Relaxed point defects in MoW3Te8As8 (R3m)

Each is one defect in a periodic cell, named by the atoms that it adds and removes. Nearby atoms may have rearranged, and its site needn't be the most stable one. Unless it was free, the lattice is the bulk crystal's, which may come from another functional.

One Te vacancy (As24Mo3Te23W9, charge -2), relaxed in r2SCAN+rVV10:
59
Lattice="-10.6756 -6.1636 0 -10.6756 6.1636 0 -3.5585 -2.0545 -11.6522" pbc="T T T"
Mo -10.658 -2.073 -11.64
W -7.132 -2.042 -11.645
Te -17.907 1.881 -9.99
Te -10.584 2.261 -9.984
Te -14.224 -4.116 -9.899
Te -17.807 -3.993 -9.918
Te -16.1 -1.051 -9.898
Te -23.047 -0.982 -9.853
Te -12.446 -1.011 -9.868
Te -5.336 -1.04 -9.86
Te -14.231 2.048 -9.871
Te -10.67 -4.196 -9.844
Te -8.888 -1.023 -9.846
As -16.013 -5.136 -6.595
As -14.248 -2.063 -6.582
As -10.689 -2.06 -6.587
As -7.123 -2.072 -6.613
As -12.45 1.044 -6.574
As -8.909 1.054 -6.587
As -14.229 4.104 -6.561
As -12.457 -5.145 -6.544
As -21.332 -2.037 -6.525
As -17.825 -2.041 -6.536
As -19.585 0.988 -6.537
As -16.036 1.024 -6.548
As -16.025 -3.092 -5.189
As -12.464 -3.077 -5.184
As -8.9 -3.084 -5.21
As -5.356 -3.068 -5.183
As -14.226 -0.009 -5.2
As -10.674 -0.007 -5.2
As -7.128 -0.011 -5.232
As -3.581 -0.008 -5.176
As -12.456 3.083 -5.161
As -10.695 -6.159 -5.126
As -17.798 -0.002 -5.133
As -8.899 3.065 -5.136
Te -15.928 0.987 -2.04
Te -12.396 1.019 -1.865
Te -12.463 -5.163 -1.788
Te -8.901 -5.131 -1.836
Te -14.208 -2.08 -1.839
Te -10.674 -2.055 -1.793
Te -7.107 -2.047 -1.823
Te -8.864 1.037 -1.775
Te -5.333 1.019 -1.793
Te -10.653 4.118 -1.799
Te -17.758 -1.945 -1.716
Te -14.317 4.038 -1.705
Mo -14.232 0.04 -0.172
W -17.679 0.352 -0.082
W -16.26 2.794 -0.058
W -15.947 -3.097 -0.01
W -12.458 -3.098 -0.011
W -8.875 -3.09 -0.034
Mo -21.333 0.007 -0.002
W -10.68 0.005 -0.01
W -12.396 3.017 -0.027
W -8.894 3.105 -0.006

One Te vacancy (As24Mo3Te23W9, charge -1, atomic moments summing to 0.9 μB), relaxed in r2SCAN+rVV10:
59
Lattice="-10.6756 -6.1636 0 -10.6756 6.1636 0 -3.5585 -2.0545 -11.6522" pbc="T T T"
Mo -10.649 -2.071 -11.647
W -7.129 -2.041 -11.648
Te -17.901 1.926 -9.952
Te -10.639 -4.212 -9.875
Te -14.212 -4.121 -9.891
Te -17.824 -4.004 -9.918
Te -23.01 -0.999 -9.877
Te -16.095 -1.037 -9.911
Te -12.441 -1.022 -9.87
Te -8.889 -1.016 -9.854
Te -5.325 -1.03 -9.865
Te -14.242 2.056 -9.867
Te -10.621 2.221 -9.946
As -16.018 -5.134 -6.588
As -12.454 -5.149 -6.551
As -14.252 -2.062 -6.583
As -10.688 -2.064 -6.587
As -7.127 -2.071 -6.607
As -12.455 1.042 -6.572
As -8.91 1.051 -6.578
As -14.225 4.105 -6.565
As -21.334 -2.041 -6.52
As -17.828 -2.044 -6.53
As -19.586 0.989 -6.534
As -16.036 1.017 -6.549
As -16.025 -3.09 -5.188
As -12.468 -3.081 -5.193
As -8.903 -3.085 -5.205
As -5.353 -3.07 -5.196
As -14.227 -0.012 -5.199
As -10.679 -0.009 -5.202
As -7.13 -0.013 -5.225
As -3.579 -0.005 -5.184
As -12.459 3.079 -5.162
As -10.696 -6.161 -5.129
As -17.8 -0.002 -5.135
As -8.903 3.063 -5.133
Te -15.954 1.004 -2.037
Te -12.454 -5.149 -1.784
Te -14.22 -2.064 -1.83
Te -10.673 -2.054 -1.795
Te -7.085 -2.057 -1.818
Te -3.619 -2.09 -1.752
Te -17.784 -1.977 -1.751
Te -19.541 1.018 -1.82
Te -12.42 1.033 -1.841
Te -8.873 1.03 -1.778
Te -5.332 1.029 -1.791
Te -10.67 4.119 -1.799
Mo -14.289 0.054 -0.136
W -17.636 0.238 -0.082
W -16.146 2.833 -0.078
W -15.995 -3.076 -0.012
W -12.458 -3.082 -0.007
W -8.868 -3.093 -0.038
Mo -21.323 0.003 -0.004
W -10.678 -0.001 -0.009
W -12.443 3.063 -0.018
W -8.911 3.098 -0.004

One Te vacancy (As24Mo3Te23W9, charge -3, atomic moments summing to 0.9 μB), relaxed in r2SCAN+rVV10:
59
Lattice="-10.6756 -6.1636 0 -10.6756 6.1636 0 -3.5585 -2.0545 -11.6522" pbc="T T T"
W -8.538 -4.926 -11.635
W -7.167 -2.393 -11.619
W -16.347 1.17 -11.626
Te -17.782 -4.144 -10.055
Te -12.49 -0.987 -10.058
Te -12.378 -7.143 -10.032
Te -10.651 -4.148 -9.966
Te -19.602 -0.975 -9.967
Te -14.267 2.023 -9.954
Te -15.992 -0.963 -9.924
Te -8.837 -1.033 -9.913
Te -5.387 -1.032 -9.946
Te -14.248 -4.085 -9.704
Te -10.651 2.034 -9.704
Te -7.111 -4.101 -9.511
As -14.245 4.101 -6.685
As -16.057 -5.155 -6.561
As -12.435 -5.15 -6.587
As -21.352 -2.033 -6.591
As -14.24 -2.033 -6.556
As -12.488 0.997 -6.573
As -8.872 1.006 -6.55
As -8.931 -5.157 -6.549
As -17.794 -2.058 -6.542
As -10.676 -2.059 -6.541
As -7.128 -2.025 -6.517
As -15.992 1 -6.526
As -12.49 3.091 -5.252
As -16.003 -3.103 -5.176
As -12.476 -3.105 -5.186
As -8.901 -3.107 -5.157
As -17.811 0.004 -5.162
As -10.687 0.015 -5.18
As -3.562 -0.044 -5.248
As -15.971 3.099 -5.21
As -8.924 3.072 -5.187
As -21.377 -0.018 -5.132
As -14.225 -0.015 -5.101
As -7.124 0.007 -5.088
Te -17.777 -2.068 -2.053
Te -10.683 -2.037 -2.052
Te -12.534 -5.236 -1.776
Te -7.005 -2.078 -1.765
Te -5.251 0.934 -1.812
Te -15.99 1.146 -1.765
Te -12.49 1.156 -1.805
Te -10.807 4.101 -1.773
Te -8.834 -5.097 -1.718
Te -14.219 -2.083 -1.708
Te -8.924 1.069 -1.704
W -17.706 -0.261 -0.051
W -10.8 -0.2 -0.056
W -5.565 3.067 -0.056
W -12.203 -3.069 -0.048
W -9.078 -2.87 -0.049
Mo -7.008 -0.023 -0.034
Mo -0.041 -0.014 -0.03
Mo -14.211 0.117 -0.036
W -8.751 3.315 -0.045

One interstitial W atom (As24Mo3Te24W10, charge +2), loosely relaxed in r2SCAN+rVV10:
61
Lattice="-10.6756 -6.1636 0 -10.6756 6.1636 0 -3.5585 -2.0545 -11.6522" pbc="T T T"
Te -12.449 -7.157 -9.906
Te -14.26 -4.111 -9.936
Te -7.112 -4.054 -9.934
Te -8.914 -1.057 -9.911
Te -5.302 -1.056 -9.903
Te -19.592 -1.044 -9.94
Te -15.974 -1.05 -9.919
Te -12.452 -0.988 -9.907
Te -10.641 2.046 -9.933
Te -17.785 -4.277 -9.774
Te -10.805 -4.025 -9.755
Te -14.089 2.135 -9.746
As -16.007 -5.154 -6.562
As -12.482 -5.152 -6.564
As -21.37 -2.067 -6.557
As -17.802 -2.055 -6.576
As -14.246 -2.051 -6.554
As -7.119 -2.069 -6.557
As -10.688 -2.04 -6.555
As -19.574 1.016 -6.581
As -8.925 1.012 -6.566
As -3.567 -2.055 -6.502
As -16.016 1.023 -6.533
As -12.458 1.015 -6.502
As -10.684 -6.162 -5.208
As -16.033 -3.095 -5.201
As -12.463 -3.097 -5.199
As -8.914 -3.1 -5.204
As -5.36 -3.094 -5.153
As -17.813 -0.014 -5.184
As -14.253 -0.017 -5.151
As -7.132 -0.002 -5.206
As -8.898 3.068 -5.204
As -10.669 -0.014 -5.145
As -3.569 0.009 -5.149
As -12.453 3.078 -5.146
Te -14.229 -2.228 -1.983
Te -7.251 -1.972 -1.994
Te -10.527 4.196 -2.012
Te -12.418 -5.163 -1.858
Te -8.896 -5.1 -1.853
Te -12.415 0.997 -1.858
Te -5.364 0.999 -1.851
Te -8.889 1.067 -1.855
Te -17.757 -2.068 -1.828
Te -10.702 -2.064 -1.821
Te -3.559 -1.991 -1.846
Te -16.044 1.01 -1.838
W -15.954 -3.127 -0.052
W -12.506 -3.129 -0.053
W -5.711 -2.845 -0.054
Mo -14.212 -0.44 -0.058
Mo -21.316 -0.031 -0.052
W -17.845 0 -0.057
W -10.622 0.016 -0.059
Mo -7.152 -0.023 -0.051
W -3.545 0.064 -0.059
W -14.217 2.065 -0.071
W -8.921 3.116 -0.054
W -12.043 3.311 -0.055
W -8.871 -3.048 -0.05

One interstitial W atom (As24Mo3Te24W10, charge -2), relaxed in r2SCAN+rVV10:
61
Lattice="-10.6756 -6.1636 0 -10.6756 6.1636 0 -3.5585 -2.0545 -11.6522" pbc="T T T"
Mo -18.186 -2.657 -11.577
Te -14.3 -4.127 -10.022
Te -15.915 -0.992 -10.007
Te -5.285 -1.029 -9.981
Te -17.758 2.027 -10.017
Te -10.639 2.031 -10.006
Te -8.912 -1.093 -9.858
Te -19.642 -1.01 -9.893
Te -12.412 -0.99 -9.883
Te -12.461 -7.133 -9.829
Te -10.771 -4.026 -9.759
Te -14.098 2.128 -9.733
Te -17.807 -4.28 -9.515
As -17.798 -2.033 -6.653
As -15.964 -5.157 -6.61
As -12.48 -5.133 -6.553
As -8.894 -5.13 -6.576
As -21.374 -2.058 -6.578
As -14.225 -2.051 -6.565
As -7.124 -2.082 -6.593
As -16.028 1.023 -6.572
As -8.962 0.995 -6.582
As -10.694 -2.03 -6.521
As -3.572 -2.035 -6.546
As -12.431 1.015 -6.511
As -7.113 0.005 -5.265
As -10.68 -6.161 -5.206
As -16.051 -3.091 -5.25
As -12.473 -3.094 -5.158
As -8.898 -3.087 -5.183
As -17.807 -0.025 -5.187
As -14.254 0.003 -5.176
As -16.029 3.068 -5.184
As -12.471 3.09 -5.162
As -8.878 3.079 -5.247
As -10.684 -0.012 -5.083
As -3.556 -0.003 -5.131
Te -14.263 -2.11 -2.07
Te -7.226 -1.978 -1.99
Te -10.506 4.225 -2.015
Te -8.889 -5.081 -1.886
Te -16.056 0.939 -1.867
Te -5.347 1.003 -1.867
Te -8.821 1.082 -1.889
Te -12.242 1.193 -1.917
Te -3.534 -2.038 -1.818
Te -12.402 -5.104 -1.745
Te -17.731 -2.078 -1.694
Te -10.756 -2.093 -1.728
W -14.236 1.863 -0.156
W -5.704 -2.911 -0.054
Mo -7.132 -0.034 -0.052
W -10.513 0.06 -0.085
W -12.051 3.313 -0.079
W -8.776 -3.097 -0.035
W -12.778 -2.996 -0.013
Mo -21.166 -0.079 -0.036
W -3.604 0.043 -0.048
W -17.879 0.131 -0.024
W -5.161 2.951 -0.013
W -9.001 3.086 -0.044

One interstitial W atom (As24Mo3Te24W10, charge -4), loosely relaxed in r2SCAN+rVV10:
61
Lattice="-10.6756 -6.1636 0 -10.6756 6.1636 0 -3.5585 -2.0545 -11.6522" pbc="T T T"
Te -23.113 -1.025 -9.978
Te -17.761 2.068 -9.965
Te -17.804 -4.096 -9.925
Te -14.192 -4.127 -9.897
Te -10.693 -4.114 -9.91
Te -19.582 -1.053 -9.913
Te -12.445 -1.053 -9.92
Te -5.331 -1.045 -9.893
Te -14.241 2.056 -9.897
Te -10.668 2.085 -9.896
Te -16.004 -1.028 -9.806
Te -8.888 -1.024 -9.806
As -19.525 1.02 -7.122
As -16.018 -5.111 -6.77
As -12.443 1.019 -6.778
As -14.199 -2.102 -6.618
As -8.921 1.116 -6.642
As -14.257 4.093 -6.634
As -7.284 -2.132 -6.383
As -21.339 -1.865 -6.361
As -16.199 0.938 -6.378
As -12.304 -5.193 -6.347
As -10.556 -2.107 -6.329
As -17.784 -1.905 -6.325
As -15.948 -3.191 -5.254
As -14.141 -0.007 -5.337
As -3.68 0.004 -5.304
As -10.727 0.13 -5.276
As -7.096 0.116 -5.338
As -12.501 2.973 -5.305
As -5.337 -3.07 -5.181
As -12.484 -3.065 -5.116
As -8.914 3.076 -5.134
W -19.618 0.993 -4.834
As -11.097 -6.395 -4.565
As -8.885 -2.721 -4.581
As -17.457 -0.171 -4.566
Te -19.574 1.018 -1.929
Te -12.442 1.018 -1.89
Te -5.333 1.033 -1.889
Te -12.468 -5.1 -1.835
Te -17.793 -2.103 -1.841
Te -14.246 -2.049 -1.762
Te -10.708 -2.039 -1.835
Te -7.073 -2.04 -1.849
Te -15.976 1.049 -1.848
Te -8.891 1.002 -1.764
Te -14.206 4.12 -1.765
Te -10.646 4.07 -1.838
W -8.89 -3.067 -0.102
Mo -21.357 -0.011 -0.077
W -17.774 -0.02 -0.103
W -12.423 -3.098 -0.009
W -10.763 -0.005 -0.014
Mo -7.015 0.007 -0.028
Mo -14.172 0.075 -0.03
W -3.597 0.1 -0.036
W -12.383 2.989 -0.037
W -5.385 3.002 -0.016
W -16.04 3.06 -0.021
W -8.887 3.104 -0.012

One interstitial W atom (As24Mo3Te24W10, charge +1, atomic moments summing to 0.9 μB), relaxed in r2SCAN+rVV10:
61
Lattice="-10.6756 -6.1636 0 -10.6756 6.1636 0 -3.5585 -2.0545 -11.6522" pbc="T T T"
Te -12.439 -7.146 -9.908
Te -14.27 -4.117 -9.937
Te -7.112 -4.055 -9.943
Te -8.918 -1.065 -9.909
Te -5.297 -1.064 -9.907
Te -19.598 -1.043 -9.937
Te -15.97 -1.048 -9.939
Te -12.459 -0.979 -9.911
Te -10.628 2.043 -9.941
Te -17.784 -4.29 -9.767
Te -10.815 -4.014 -9.759
Te -14.081 2.144 -9.759
As -16.004 -5.155 -6.562
As -12.482 -5.153 -6.564
As -21.368 -2.067 -6.558
As -17.802 -2.054 -6.578
As -14.244 -2.051 -6.559
As -7.119 -2.067 -6.56
As -10.687 -2.036 -6.557
As -19.574 1.016 -6.583
As -8.926 1.012 -6.565
As -3.566 -2.053 -6.505
As -16.015 1.025 -6.539
As -12.457 1.017 -6.506
As -10.683 -6.161 -5.205
As -16.032 -3.094 -5.201
As -12.462 -3.095 -5.199
As -8.914 -3.098 -5.203
As -5.359 -3.093 -5.154
As -17.81 -0.012 -5.183
As -14.252 -0.016 -5.154
As -7.13 -0.002 -5.204
As -8.897 3.069 -5.201
As -10.672 -0.012 -5.14
As -3.567 0.009 -5.142
As -12.453 3.079 -5.144
Te -14.228 -2.242 -1.992
Te -7.262 -1.961 -1.994
Te -10.521 4.203 -2.002
Te -12.415 -5.172 -1.852
Te -8.885 -5.088 -1.853
Te -8.896 1.074 -1.855
Te -17.742 -2.07 -1.822
Te -10.712 -2.069 -1.821
Te -3.563 -1.997 -1.831
Te -16.047 1.014 -1.834
Te -12.413 0.998 -1.84
Te -5.365 0.991 -1.85
W -15.936 -3.138 -0.051
W -12.52 -3.137 -0.052
W -5.722 -2.849 -0.053
Mo -14.226 -0.455 -0.057
Mo -21.29 -0.032 -0.053
W -17.838 0.003 -0.057
W -10.616 0.004 -0.058
Mo -7.172 -0.024 -0.052
W -3.547 0.063 -0.056
W -14.228 2.056 -0.065
W -8.919 3.131 -0.056
W -12.056 3.313 -0.057
W -8.874 -3.03 -0.05

One interstitial W atom (As24Mo3Te24W10, charge -1, atomic moments summing to 0.9 μB), loosely relaxed in r2SCAN+rVV10:
61
Lattice="-10.6756 -6.1636 0 -10.6756 6.1636 0 -3.5585 -2.0545 -11.6522" pbc="T T T"
Te -14.293 -4.14 -10.007
Te -5.271 -1.045 -9.977
Te -10.624 2.03 -10.011
Te -12.439 -7.152 -9.854
Te -7.104 -4.079 -9.943
Te -8.928 -1.061 -9.907
Te -19.614 -1.008 -9.922
Te -15.928 -0.962 -9.927
Te -12.437 -0.986 -9.9
Te -10.805 -4.031 -9.736
Te -14.098 2.141 -9.71
Te -17.804 -4.257 -9.616
As -15.985 -5.161 -6.598
As -12.484 -5.146 -6.56
As -21.365 -2.058 -6.591
As -14.232 -2.054 -6.556
As -7.122 -2.071 -6.584
As -17.796 -2.035 -6.614
As -19.565 1.02 -6.571
As -8.944 0.995 -6.586
As -10.69 -2.033 -6.54
As -3.567 -2.043 -6.539
As -16.028 1.022 -6.549
As -12.442 1.007 -6.531
As -10.685 -6.168 -5.211
As -16.044 -3.103 -5.228
As -12.461 -3.102 -5.177
As -8.902 -3.088 -5.193
As -5.354 -3.086 -5.175
As -17.807 -0.021 -5.163
As -14.247 0 -5.167
As -7.122 0.003 -5.238
As -12.453 3.081 -5.18
As -8.891 3.069 -5.242
As -10.68 -0.01 -5.116
As -3.567 -0.001 -5.139
Te -14.251 -2.197 -2.12
Te -7.251 -1.972 -2.005
Te -10.538 4.199 -2.035
Te -8.879 -5.093 -1.893
Te -8.874 1.072 -1.853
Te -12.389 -5.152 -1.773
Te -3.549 -2.025 -1.814
Te -16.058 1.047 -1.83
Te -5.374 1.002 -1.838
Te -12.378 1.082 -1.831
Te -17.736 -2.083 -1.735
Te -10.735 -2.092 -1.746
W -10.595 0.052 -0.054
W -15.805 -3.139 -0.042
W -12.703 -3.051 -0.046
W -8.785 -3.101 -0.045
W -5.739 -2.864 -0.047
Mo -14.318 -0.575 -0.045
Mo -21.165 -0.101 -0.047
Mo -7.177 -0.072 -0.045
W -3.586 0.042 -0.049
W -17.862 0.09 -0.048
W -14.235 1.981 -0.049
W -9.03 3.115 -0.047
W -12.046 3.328 -0.048

One interstitial W atom (As24Mo3Te24W10, charge -3, atomic moments summing to 0.7 μB), relaxed in r2SCAN+rVV10:
61
Lattice="-10.6756 -6.1636 0 -10.6756 6.1636 0 -3.5585 -2.0545 -11.6522" pbc="T T T"
Te -23.115 -1.021 -9.964
Te -17.794 -4.087 -9.881
Te -14.194 -4.124 -9.904
Te -10.68 -4.119 -9.912
Te -19.584 -1.032 -9.91
Te -16.005 -1.02 -9.864
Te -12.435 -1.045 -9.876
Te -8.883 -1.026 -9.865
Te -5.328 -1.035 -9.895
Te -17.765 2.067 -9.926
Te -14.233 2.061 -9.896
Te -10.667 2.089 -9.905
As -19.537 1.043 -7.131
As -16.012 -5.113 -6.767
As -12.438 1.024 -6.771
As -14.201 -2.098 -6.635
As -8.914 1.096 -6.648
As -14.259 4.091 -6.614
As -12.287 -5.204 -6.351
As -7.291 -2.152 -6.368
As -16.197 0.933 -6.374
As -10.557 -2.109 -6.345
As -21.334 -1.876 -6.348
As -17.785 -1.922 -6.342
As -15.948 -3.184 -5.263
As -14.14 -0.012 -5.339
As -3.669 0.013 -5.295
As -10.726 0.117 -5.279
As -7.088 0.104 -5.338
As -12.498 2.974 -5.287
As -5.337 -3.08 -5.166
As -12.484 -3.068 -5.141
As -8.904 3.051 -5.144
W -19.663 0.972 -4.855
As -8.89 -2.735 -4.587
As -17.483 -0.166 -4.587
As -11.137 -6.424 -4.542
Te -19.57 1.026 -1.916
Te -12.463 -5.093 -1.83
Te -17.789 -2.099 -1.825
Te -14.238 -2.044 -1.807
Te -10.708 -2.032 -1.823
Te -7.072 -2.041 -1.846
Te -12.443 1.021 -1.834
Te -8.888 1.011 -1.809
Te -5.333 1.035 -1.834
Te -15.979 1.054 -1.848
Te -14.21 4.12 -1.818
Te -10.639 4.074 -1.83
W -8.883 -3.069 -0.098
Mo -21.361 -0.007 -0.069
W -17.773 -0.001 -0.098
W -12.461 -3.075 -0.008
Mo -14.22 0.021 -0.029
W -10.682 0.006 -0.013
Mo -7.091 0.001 -0.029
W -3.555 0.037 -0.042
W -16.006 3.081 -0.028
W -12.42 3.06 -0.043
W -8.889 3.063 -0.008
W -5.336 3.07 -0.016

One interstitial Mo atom (As24Mo4Te24W9, charge +2), loosely relaxed in r2SCAN+rVV10:
61
Lattice="-10.6756 -6.1636 0 -10.6756 6.1636 0 -3.5585 -2.0545 -11.6522" pbc="T T T"
Te -12.45 -7.157 -9.906
Te -14.254 -4.111 -9.938
Te -7.107 -4.049 -9.942
Te -8.91 -1.053 -9.907
Te -5.3 -1.052 -9.903
Te -19.592 -1.046 -9.941
Te -15.969 -1.049 -9.927
Te -12.446 -0.988 -9.909
Te -10.642 2.046 -9.932
Te -17.783 -4.274 -9.774
Te -10.8 -4.026 -9.756
Te -14.091 2.135 -9.743
As -16.006 -5.153 -6.56
As -12.48 -5.152 -6.562
As -21.369 -2.067 -6.553
As -17.802 -2.054 -6.572
As -7.118 -2.07 -6.555
As -14.245 -2.05 -6.553
As -10.687 -2.04 -6.554
As -19.574 1.016 -6.578
As -8.924 1.013 -6.566
As -3.567 -2.056 -6.498
As -16.016 1.024 -6.53
As -12.459 1.016 -6.5
As -10.684 -6.161 -5.204
As -16.032 -3.095 -5.199
As -12.463 -3.096 -5.198
As -8.914 -3.099 -5.201
As -17.812 -0.013 -5.181
As -7.131 -0.002 -5.205
As -8.898 3.067 -5.201
As -5.36 -3.094 -5.149
As -14.253 -0.018 -5.148
As -10.669 -0.014 -5.145
As -3.568 0.01 -5.148
As -12.452 3.078 -5.142
Te -14.227 -2.225 -1.985
Te -7.245 -1.973 -1.996
Te -10.528 4.195 -2.014
Te -12.417 -5.16 -1.858
Te -8.897 -5.101 -1.852
Te -12.409 0.999 -1.852
Te -5.359 1.003 -1.853
Te -8.881 1.066 -1.853
Te -17.757 -2.068 -1.827
Te -10.697 -2.064 -1.821
Te -3.555 -1.99 -1.836
Te -16.043 1.01 -1.834
W -15.95 -3.124 -0.052
W -12.504 -3.124 -0.052
W -8.865 -3.047 -0.05
W -5.709 -2.849 -0.052
Mo -14.213 -0.437 -0.056
Mo -21.317 -0.034 -0.052
W -17.85 -0.002 -0.056
W -10.613 0.013 -0.058
Mo -7.142 -0.025 -0.05
W -3.544 0.077 -0.057
Mo -14.213 2.06 -0.069
W -8.922 3.118 -0.054
W -12.039 3.31 -0.055

One interstitial Mo atom (As24Mo4Te24W9, charge -2), relaxed in r2SCAN+rVV10:
61
Lattice="-10.6756 -6.1636 0 -10.6756 6.1636 0 -3.5585 -2.0545 -11.6522" pbc="T T T"
Te -14.262 -4.125 -10.03
Te -10.623 2.035 -10.017
Te -12.521 -7.134 -9.904
Te -7.11 -4.011 -9.919
Te -19.58 -1.05 -9.896
Te -15.977 -1.042 -9.893
Te -12.382 -0.959 -9.876
Te -8.979 -1.042 -9.935
Te -5.229 -1.025 -9.92
Te -10.742 -4.083 -9.558
Te -17.786 -4.194 -9.543
Te -14.145 2.066 -9.542
As -15.98 -5.174 -6.576
As -12.504 -5.167 -6.57
As -21.374 -2.071 -6.573
As -14.239 -2.07 -6.561
As -7.128 -2.073 -6.569
As -17.794 -2.018 -6.564
As -8.949 0.984 -6.595
As -10.686 -2.031 -6.538
As -3.565 -2.032 -6.533
As -19.539 0.99 -6.546
As -16.06 0.988 -6.547
As -12.424 0.993 -6.532
As -10.695 -6.167 -5.209
As -16.037 -3.114 -5.206
As -12.458 -3.117 -5.189
As -8.912 -3.104 -5.188
As -14.247 -0.006 -5.187
As -7.133 0.005 -5.224
As -8.894 3.047 -5.232
As -16.019 3.054 -5.191
As -12.47 3.059 -5.172
As -17.808 -0.025 -5.086
As -10.667 -0.015 -5.096
As -3.573 -0.002 -5.103
Te -14.23 -2.145 -2.113
Te -7.191 -2.024 -2.113
Te -10.586 4.119 -2.12
Te -12.343 -5.128 -1.753
Te -8.969 -5.077 -1.781
Te -3.555 -1.959 -1.768
Te -16.018 1.008 -1.784
Te -12.429 1.01 -1.793
Te -8.822 1.101 -1.801
Te -17.737 -2.079 -1.661
Te -5.426 1.022 -1.744
Te -10.709 -2.078 -1.648
W -15.663 -3.067 -0.004
W -12.808 -3.058 -0.005
W -8.598 -2.98 -0.01
W -5.758 -2.804 -0.015
Mo -14.227 -0.473 -0.009
Mo -7.228 -0.264 -0.011
W -17.872 0.128 -0.017
W -10.571 0.145 -0.017
W -3.53 0.117 -0.016
Mo -14.221 2.082 -0.009
W -9.162 3.178 -0.008
W -11.989 3.325 -0.008
Mo -10.592 5.858 -0.011

One interstitial Mo atom (As24Mo4Te24W9, charge -4), loosely relaxed in r2SCAN+rVV10:
61
Lattice="-10.6756 -6.1636 0 -10.6756 6.1636 0 -3.5585 -2.0545 -11.6522" pbc="T T T"
Te -10.766 -4.211 -10.011
Te -17.847 -4.129 -10.014
Te -19.702 -1.052 -10.019
Te -12.491 -1.066 -10.025
Te -5.372 -1.077 -10.007
Te -14.297 2.044 -9.996
Te -17.753 2.073 -9.975
Te -14.201 -4.092 -9.948
Te -10.647 2.067 -9.948
Te -23.112 -1.019 -9.648
Te -16.031 -1.041 -9.616
Te -8.912 -1.043 -9.62
Mo -21.279 0.037 -7.799
As -19.268 1.2 -6.875
As -21.268 -2.26 -6.753
As -12.586 -4.971 -6.739
As -15.989 -5.149 -6.47
As -17.764 -2.055 -6.525
As -14.152 -2.027 -6.483
As -10.66 -2.02 -6.527
As -7.073 -2.027 -6.465
As -3.549 -2.045 -6.487
As -15.971 1.056 -6.468
As -12.455 1.054 -6.468
As -8.837 1.091 -6.475
As -10.686 -6.168 -5.389
As -8.9 -3.105 -5.194
As -17.809 0.008 -5.19
As -12.386 3.162 -5.154
As -15.962 -3.061 -5.148
As -12.368 -3.088 -5.103
As -5.314 -3.067 -5.053
As -14.219 0.001 -5.079
As -10.634 0.035 -5.141
As -7.11 0.014 -5.077
As -3.465 0.018 -5.145
As -8.865 3.162 -5.096
Te -19.63 0.989 -2.147
Te -12.499 1.003 -2.098
Te -5.374 0.999 -2.096
Te -17.76 -2.064 -1.841
Te -7.195 -2.068 -1.755
Te -10.663 -2.023 -1.84
Te -14.174 4.138 -1.803
Te -10.745 4.106 -1.752
Te -12.489 -5.191 -1.741
Te -14.301 -2.06 -1.718
Te -16.058 0.966 -1.744
Te -8.929 0.973 -1.713
W -9.031 -3.405 -0.093
W -12.39 -3.063 -0.054
W -5.3 -3.05 -0.076
W -18.142 0.039 -0.09
Mo -21.096 0.13 -0.051
W -8.858 3.14 -0.056
W -10.997 0.066 -0.042
Mo -6.848 0.115 -0.026
W -3.863 0.099 -0.048
Mo -13.987 0.153 -0.022
W -12.512 2.764 -0.048
W -5.438 2.772 -0.042

One interstitial Mo atom (As24Mo4Te24W9, charge +1, atomic moments summing to 0.9 μB), relaxed in r2SCAN+rVV10:
61
Lattice="-10.6756 -6.1636 0 -10.6756 6.1636 0 -3.5585 -2.0545 -11.6522" pbc="T T T"
Te -12.44 -7.148 -9.908
Te -14.266 -4.115 -9.936
Te -7.11 -4.054 -9.949
Te -8.914 -1.061 -9.908
Te -5.296 -1.061 -9.907
Te -19.597 -1.042 -9.938
Te -15.966 -1.049 -9.94
Te -12.455 -0.979 -9.912
Te -10.629 2.043 -9.938
Te -17.782 -4.285 -9.767
Te -10.813 -4.014 -9.756
Te -14.082 2.143 -9.759
As -16.003 -5.155 -6.56
As -12.481 -5.152 -6.563
As -21.367 -2.066 -6.556
As -17.801 -2.054 -6.575
As -14.244 -2.051 -6.558
As -7.118 -2.068 -6.559
As -10.686 -2.036 -6.555
As -19.573 1.017 -6.581
As -8.924 1.013 -6.563
As -3.566 -2.053 -6.502
As -16.014 1.025 -6.537
As -12.457 1.018 -6.504
As -10.682 -6.161 -5.203
As -16.031 -3.094 -5.199
As -12.461 -3.095 -5.198
As -8.913 -3.097 -5.2
As -5.359 -3.093 -5.151
As -17.809 -0.011 -5.181
As -14.252 -0.017 -5.152
As -7.129 -0.002 -5.202
As -8.896 3.069 -5.199
As -10.671 -0.012 -5.138
As -3.567 0.009 -5.141
As -12.452 3.08 -5.141
Te -14.225 -2.237 -1.991
Te -7.255 -1.962 -1.993
Te -10.519 4.204 -2.004
Te -12.414 -5.168 -1.852
Te -8.884 -5.089 -1.85
Te -5.362 0.995 -1.85
Te -8.89 1.073 -1.853
Te -17.741 -2.068 -1.822
Te -10.707 -2.068 -1.822
Te -3.558 -1.996 -1.822
Te -16.044 1.012 -1.831
Te -12.409 0.999 -1.838
W -15.933 -3.134 -0.051
W -12.517 -3.131 -0.052
Mo -14.223 -0.45 -0.056
Mo -21.293 -0.034 -0.053
W -17.837 0.001 -0.055
W -10.612 0.002 -0.059
W -3.546 0.071 -0.055
Mo -14.225 2.052 -0.064
W -8.919 3.134 -0.056
W -12.052 3.308 -0.06
W -8.87 -3.029 -0.049
W -5.72 -2.854 -0.049
Mo -7.163 -0.026 -0.05
